Relaxed structures from a DFT study of these cases:
- Cl in place of one Rh atom 2.2 Å below the Rh(111) surface
- Cl in place of one Rh atom 4.3 Å below the Rh(111) surface

They can include metastable forms, forms that only their symmetry keeps from distorting, and reference structures, such as a clean host or a free molecule. Many lattices were held, and may come from another functional. Learned potentials proposed many of the starting structures, and made any amorphous part.

A slab (1 Cl and 53 Rh atoms), relaxed in rev-vdW-DF2 with the first 18 atoms held:
54
Lattice="8.0755 0 0 -4.0377 6.9936 0 0 0 24.5" pbc="T T F"
Rh 1.346 0.777 5.5
Rh 4.038 0.777 5.5
Rh 6.73 0.777 5.5
Rh 0 3.108 5.5
Rh 2.692 3.108 5.5
Rh 5.384 3.108 5.5
Rh -1.346 5.439 5.5
Rh 1.346 5.439 5.5
Rh 4.038 5.439 5.5
Rh 0 0 7.698
Rh 2.692 0 7.698
Rh 5.384 0 7.698
Rh -1.346 2.331 7.698
Rh 1.346 2.331 7.698
Rh 4.038 2.331 7.698
Rh -2.692 4.662 7.698
Rh 0 4.662 7.698
Rh 2.692 4.662 7.698
Rh 0.001 1.555 9.872
Rh 2.688 1.553 9.874
Rh 5.384 1.554 9.898
Rh -1.344 3.887 9.87
Rh 1.343 3.887 9.872
Rh 4.036 3.889 9.874
Rh -2.693 6.217 9.877
Rh 0 6.214 9.87
Rh 2.692 6.216 9.872
Rh 1.345 0.779 12.091
Rh 4.031 0.778 12.083
Rh 6.728 0.778 12.09
Rh -0.003 3.107 12.083
Rh 2.698 3.105 12.071
Rh 5.38 3.114 12.083
Rh -1.348 5.441 12.083
Rh 1.346 5.443 12.083
Rh 4.035 5.439 12.091
Rh -1.338 2.323 14.268
Rh 1.34 2.321 14.271
Rh 4.043 2.328 14.255
Rh -2.688 4.699 14.293
Rh -0.007 4.666 14.251
Rh 2.697 4.673 14.271
Rh -4.012 6.979 14.277
Rh -1.376 6.972 14.293
Rh 1.357 6.991 14.268
Rh 0.031 1.583 16.445
Rh 2.712 1.57 16.389
Rh 5.362 1.567 16.396
Rh -1.345 3.889 16.388
Rh 1.335 3.892 16.422
Rh 4.035 3.861 16.388
Rh -0.003 6.215 16.388
Rh 2.682 6.176 16.445
Cl 7.875 0.116 18.27

A slab (1 Cl and 53 Rh atoms), relaxed in rev-vdW-DF2 with the first 18 atoms held:
54
Lattice="8.0755 0 0 -4.0377 6.9936 0 0 0 24.5" pbc="T T F"
Rh 1.346 0.777 5.5
Rh 4.038 0.777 5.5
Rh 6.73 0.777 5.5
Rh 0 3.108 5.5
Rh 2.692 3.108 5.5
Rh 5.384 3.108 5.5
Rh -1.346 5.439 5.5
Rh 1.346 5.439 5.5
Rh 4.038 5.439 5.5
Rh 0 0 7.698
Rh 2.692 0 7.698
Rh 5.384 0 7.698
Rh -1.346 2.331 7.698
Rh 1.346 2.331 7.698
Rh 4.038 2.331 7.698
Rh -2.692 4.662 7.698
Rh 0 4.662 7.698
Rh 2.692 4.662 7.698
Rh 0.003 1.556 9.873
Rh 2.689 1.556 9.873
Rh 5.384 1.555 9.898
Rh -1.34 3.892 9.872
Rh 1.346 3.887 9.874
Rh 4.032 3.892 9.872
Rh -2.692 6.219 9.875
Rh 0 6.219 9.871
Rh 2.692 6.219 9.871
Rh 1.346 0.775 12.086
Rh 4.039 0.783 12.09
Rh 6.729 0.783 12.09
Rh -0.006 3.103 12.09
Rh 2.697 3.103 12.09
Rh 5.384 3.125 12.058
Rh -1.346 5.44 12.088
Rh 1.346 5.444 12.08
Rh 4.037 5.441 12.088
Rh 5.384 0.001 14.247
Rh 1.346 2.313 14.265
Rh 4.034 2.318 14.279
Rh 6.732 2.318 14.279
Rh -2.692 4.692 14.287
Rh -0.006 4.66 14.258
Rh 2.697 4.66 14.258
Rh -4.008 6.976 14.289
Rh -1.375 6.976 14.289
Rh 5.384 1.546 16.406
Rh -0.042 1.558 16.441
Rh 2.733 1.56 16.44
Rh -1.349 3.883 16.386
Rh 1.346 3.905 16.425
Rh 4.041 3.884 16.386
Rh 0.024 6.196 16.389
Rh 2.669 6.196 16.389
Cl 1.347 0.904 18.231

A slab (1 Cl and 53 Rh atoms), relaxed in rev-vdW-DF2 with the first 18 atoms held:
54
Lattice="8.0755 0 0 -4.0377 6.9936 0 0 0 24.5" pbc="T T F"
Rh 1.346 0.777 5.5
Rh 4.038 0.777 5.5
Rh 6.73 0.777 5.5
Rh 0 3.108 5.5
Rh 2.692 3.108 5.5
Rh 5.384 3.108 5.5
Rh -1.346 5.439 5.5
Rh 1.346 5.439 5.5
Rh 4.038 5.439 5.5
Rh 0 0 7.698
Rh 2.692 0 7.698
Rh 5.384 0 7.698
Rh -1.346 2.331 7.698
Rh 1.346 2.331 7.698
Rh 4.038 2.331 7.698
Rh -2.692 4.662 7.698
Rh 0 4.662 7.698
Rh 2.692 4.662 7.698
Rh 0 1.554 9.874
Rh 2.692 1.554 9.877
Rh 5.384 1.554 9.877
Rh -1.346 3.885 9.872
Rh 1.346 3.885 9.873
Rh 4.038 3.885 9.876
Rh -2.692 6.217 9.874
Rh 0 6.217 9.874
Rh 2.692 6.217 9.874
Rh 1.359 0.784 12.087
Rh 4.037 0.783 12.079
Rh 6.716 0.784 12.088
Rh 0 3.107 12.08
Rh 2.697 3.104 12.078
Rh 5.379 3.105 12.075
Rh -1.347 5.44 12.081
Rh 1.348 5.44 12.081
Rh 4.038 5.424 12.087
Rh 0 0 14.282
Rh -1.327 2.336 14.252
Rh 1.327 2.335 14.251
Rh -2.679 4.675 14.253
Rh 0 4.663 14.263
Rh 2.678 4.673 14.253
Rh -1.351 6.976 14.251
Rh 1.349 6.976 14.252
Cl 4.062 2.357 14.951
Rh 0.004 1.555 16.441
Rh -1.343 3.887 16.413
Rh 1.347 3.886 16.41
Rh -2.69 6.221 16.441
Rh 0.001 6.218 16.409
Rh 2.694 6.22 16.441
Rh 2.596 1.499 16.525
Rh 5.487 1.495 16.541
Rh 4.038 4.008 16.549

A slab (1 Cl and 53 Rh atoms), relaxed in rev-vdW-DF2 with the first 18 atoms held:
54
Lattice="8.0755 0 0 -4.0377 6.9936 0 0 0 24.5" pbc="T T F"
Rh 1.346 0.777 5.5
Rh 4.038 0.777 5.5
Rh 6.73 0.777 5.5
Rh 0 3.108 5.5
Rh 2.692 3.108 5.5
Rh 5.384 3.108 5.5
Rh -1.346 5.439 5.5
Rh 1.346 5.439 5.5
Rh 4.038 5.439 5.5
Rh 0 0 7.698
Rh 2.692 0 7.698
Rh 5.384 0 7.698
Rh -1.346 2.331 7.698
Rh 1.346 2.331 7.698
Rh 4.038 2.331 7.698
Rh -2.692 4.662 7.698
Rh 0 4.662 7.698
Rh 2.692 4.662 7.698
Rh 0 1.55 9.882
Rh 2.689 1.553 9.868
Rh 5.386 1.553 9.867
Rh -1.347 3.885 9.872
Rh 1.347 3.885 9.872
Rh 4.038 3.888 9.867
Rh -2.695 6.219 9.882
Rh 0 6.218 9.872
Rh 2.695 6.219 9.882
Rh 4.037 0.71 12.061
Rh 1.34 0.773 12.11
Rh 6.735 0.773 12.11
Rh 0 3.107 12.089
Rh 2.633 3.142 12.058
Rh 5.443 3.142 12.056
Rh -1.346 5.44 12.089
Rh 1.346 5.44 12.089
Rh 4.037 5.446 12.109
Cl 4.042 2.342 13.784
Rh -1.319 2.327 14.317
Rh 1.318 2.327 14.317
Rh -2.681 4.687 14.317
Rh -0.001 4.661 14.277
Rh 2.679 4.687 14.317
Rh -1.362 6.97 14.317
Rh 1.361 6.969 14.318
Rh 4.037 6.993 14.304
Rh 2.704 1.56 16.438
Rh 5.371 1.559 16.439
Rh 4.037 3.871 16.441
Rh -0.001 6.243 16.45
Rh 0 1.558 16.465
Rh -1.371 3.87 16.45
Rh 1.37 3.87 16.45
Rh -2.688 6.213 16.465
Rh 2.687 6.213 16.465

A slab (1 Cl and 53 Rh atoms), relaxed in rev-vdW-DF2 with the first 18 atoms held:
54
Lattice="8.0755 0 0 -4.0377 6.9936 0 0 0 24.5" pbc="T T F"
Rh 1.346 0.777 5.5
Rh 4.038 0.777 5.5
Rh 6.73 0.777 5.5
Rh 0 3.108 5.5
Rh 2.692 3.108 5.5
Rh 5.384 3.108 5.5
Rh -1.346 5.439 5.5
Rh 1.346 5.439 5.5
Rh 4.038 5.439 5.5
Rh 0 0 7.698
Rh 2.692 0 7.698
Rh 5.384 0 7.698
Rh -1.346 2.331 7.698
Rh 1.346 2.331 7.698
Rh 4.038 2.331 7.698
Rh -2.692 4.662 7.698
Rh 0 4.662 7.698
Rh 2.692 4.662 7.698
Rh 0.006 6.22 9.828
Rh 0.005 1.557 9.882
Rh 2.687 1.553 9.884
Rh 5.394 1.565 9.88
Rh -1.358 3.853 9.853
Rh 1.341 3.882 9.886
Rh 4.044 3.888 9.896
Rh -2.728 6.221 9.851
Rh 2.703 6.22 9.88
Cl -0.919 5.724 12.003
Rh 1.322 0.789 12.1
Rh 6.753 0.789 12.108
Rh 4.076 0.864 12.117
Rh 0.003 3.076 12.102
Rh 2.702 3.117 12.11
Rh 5.391 3.126 12.111
Rh 1.422 5.425 12.119
Rh 4.045 5.434 12.111
Rh -1.343 2.345 14.284
Rh 1.359 2.335 14.295
Rh 4.048 2.348 14.308
Rh -2.688 4.663 14.334
Rh 2.709 4.662 14.308
Rh -4.022 6.986 14.285
Rh 1.347 6.992 14.311
Rh 2.69 0.008 14.367
Rh 0.008 4.649 14.368
Rh 0.005 1.555 16.445
Rh 2.701 1.573 16.475
Rh 5.397 1.556 16.456
Rh -1.346 3.88 16.476
Rh 1.37 3.878 16.476
Rh 4.025 3.876 16.487
Rh -2.694 6.215 16.475
Rh 0.014 6.221 16.488
Rh 2.702 6.224 16.456
